Relaxed point defects in Mo2Zr (Fd-3m)

Each is one defect in a periodic cell, named by the atoms that it adds and removes. Nearby atoms may have rearranged, and its site needn't be the most stable one. Unless it was free, the lattice is the bulk crystal's, which may come from another functional.

One Zr vacancy (Mo32Zr15), relaxed in r2SCAN:
47
Lattice="-7.5972 0 7.5972 0 -7.5972 7.5972 15.1944 15.1944 -15.1944" pbc="T T T"
Zr 12.339 12.339 -10.453
Mo 9.497 9.497 -7.6
Mo 11.395 11.395 -7.6
Zr 12.346 8.546 -6.648
Zr 8.546 12.346 -6.648
Mo 9.497 7.594 -5.697
Mo 7.594 9.497 -5.697
Zr 6.648 6.648 -4.754
Mo 9.503 5.681 -3.805
Mo 11.395 7.594 -3.799
Mo 5.681 9.503 -3.805
Mo 7.594 11.395 -3.799
Zr 4.749 4.749 -2.848
Zr 8.546 8.546 -2.848
Mo 3.798 1.9 -1.896
Mo 1.9 3.798 -1.896
Mo 9.503 3.792 -1.916
Mo 7.603 5.692 -1.905
Mo 5.692 7.603 -1.905
Mo 3.792 9.503 -1.916
Zr 6.648 2.844 -0.95
Zr 2.844 6.648 -0.95
Mo 0.006 0.006 0.006
Mo 1.906 1.906 0.017
Mo 3.792 3.792 0.017
Mo 5.692 5.692 0.006
Zr 4.741 0.956 0.956
Zr 0.956 4.741 0.956
Mo 3.798 -1.896 1.9
Mo 1.906 0.017 1.906
Mo 0.017 1.906 1.906
Mo -1.896 3.798 1.9
Mo 5.681 3.792 1.906
Mo 3.792 5.681 1.906
Zr -0.95 -0.95 2.854
Mo 1.9 -1.896 3.798
Mo 3.792 0.017 3.792
Mo -1.896 1.9 3.798
Mo 0.017 3.792 3.792
Zr 0.956 0.956 4.741
Mo -0.001 -1.898 5.699
Mo -1.898 -0.001 5.699
Zr -0.95 -4.743 6.648
Zr -4.743 -0.95 6.648
Mo -1.898 -1.898 7.596
Mo -0.001 -0.001 7.596
Zr -4.748 -4.748 10.446

One Mo vacancy (Mo31Zr16), relaxed in r2SCAN:
47
Lattice="-7.5972 0 7.5972 0 -7.5972 7.5972 15.1944 15.1944 -15.1944" pbc="T T T"
Zr 12.337 12.337 -10.455
Mo 7.597 7.597 -7.597
Mo 9.497 9.497 -7.609
Zr 12.312 8.568 -6.627
Zr 8.568 12.312 -6.627
Mo 9.497 7.585 -5.698
Mo 7.585 9.497 -5.698
Zr 6.65 6.65 -4.732
Mo 7.597 3.799 -3.799
Mo 9.478 5.698 -3.781
Mo 3.799 7.597 -3.799
Mo 5.698 9.478 -3.781
Zr 8.568 8.568 -2.883
Zr 4.772 4.772 -2.825
Mo 3.781 1.899 -1.881
Mo 1.899 3.781 -1.881
Mo 9.478 3.816 -1.899
Mo 3.816 9.478 -1.899
Mo 7.581 5.764 -1.833
Mo 5.764 7.581 -1.833
Zr 6.65 2.865 -0.947
Zr 2.865 6.65 -0.947
Mo 1.833 1.833 0.017
Mo 3.799 3.799 0
Mo 5.764 5.764 -0.017
Zr 4.732 0.947 0.947
Zr 0.947 4.732 0.947
Mo 1.833 0.017 1.833
Mo 0.017 1.833 1.833
Mo 3.781 -1.881 1.899
Mo -1.881 3.781 1.899
Mo 5.698 3.816 1.881
Mo 3.816 5.698 1.881
Zr 2.825 2.825 2.825
Zr -0.97 -0.97 2.883
Mo 0 -3.799 3.799
Mo 1.899 -1.881 3.781
Mo -3.799 0 3.799
Mo -1.881 1.899 3.781
Zr 0.947 0.947 4.732
Mo 0.012 -1.9 5.698
Mo -1.9 0.012 5.698
Zr -0.97 -4.715 6.627
Zr -4.715 -0.97 6.627
Mo -3.799 -3.799 7.597
Mo -1.9 -1.9 7.609
Zr -4.74 -4.74 10.455
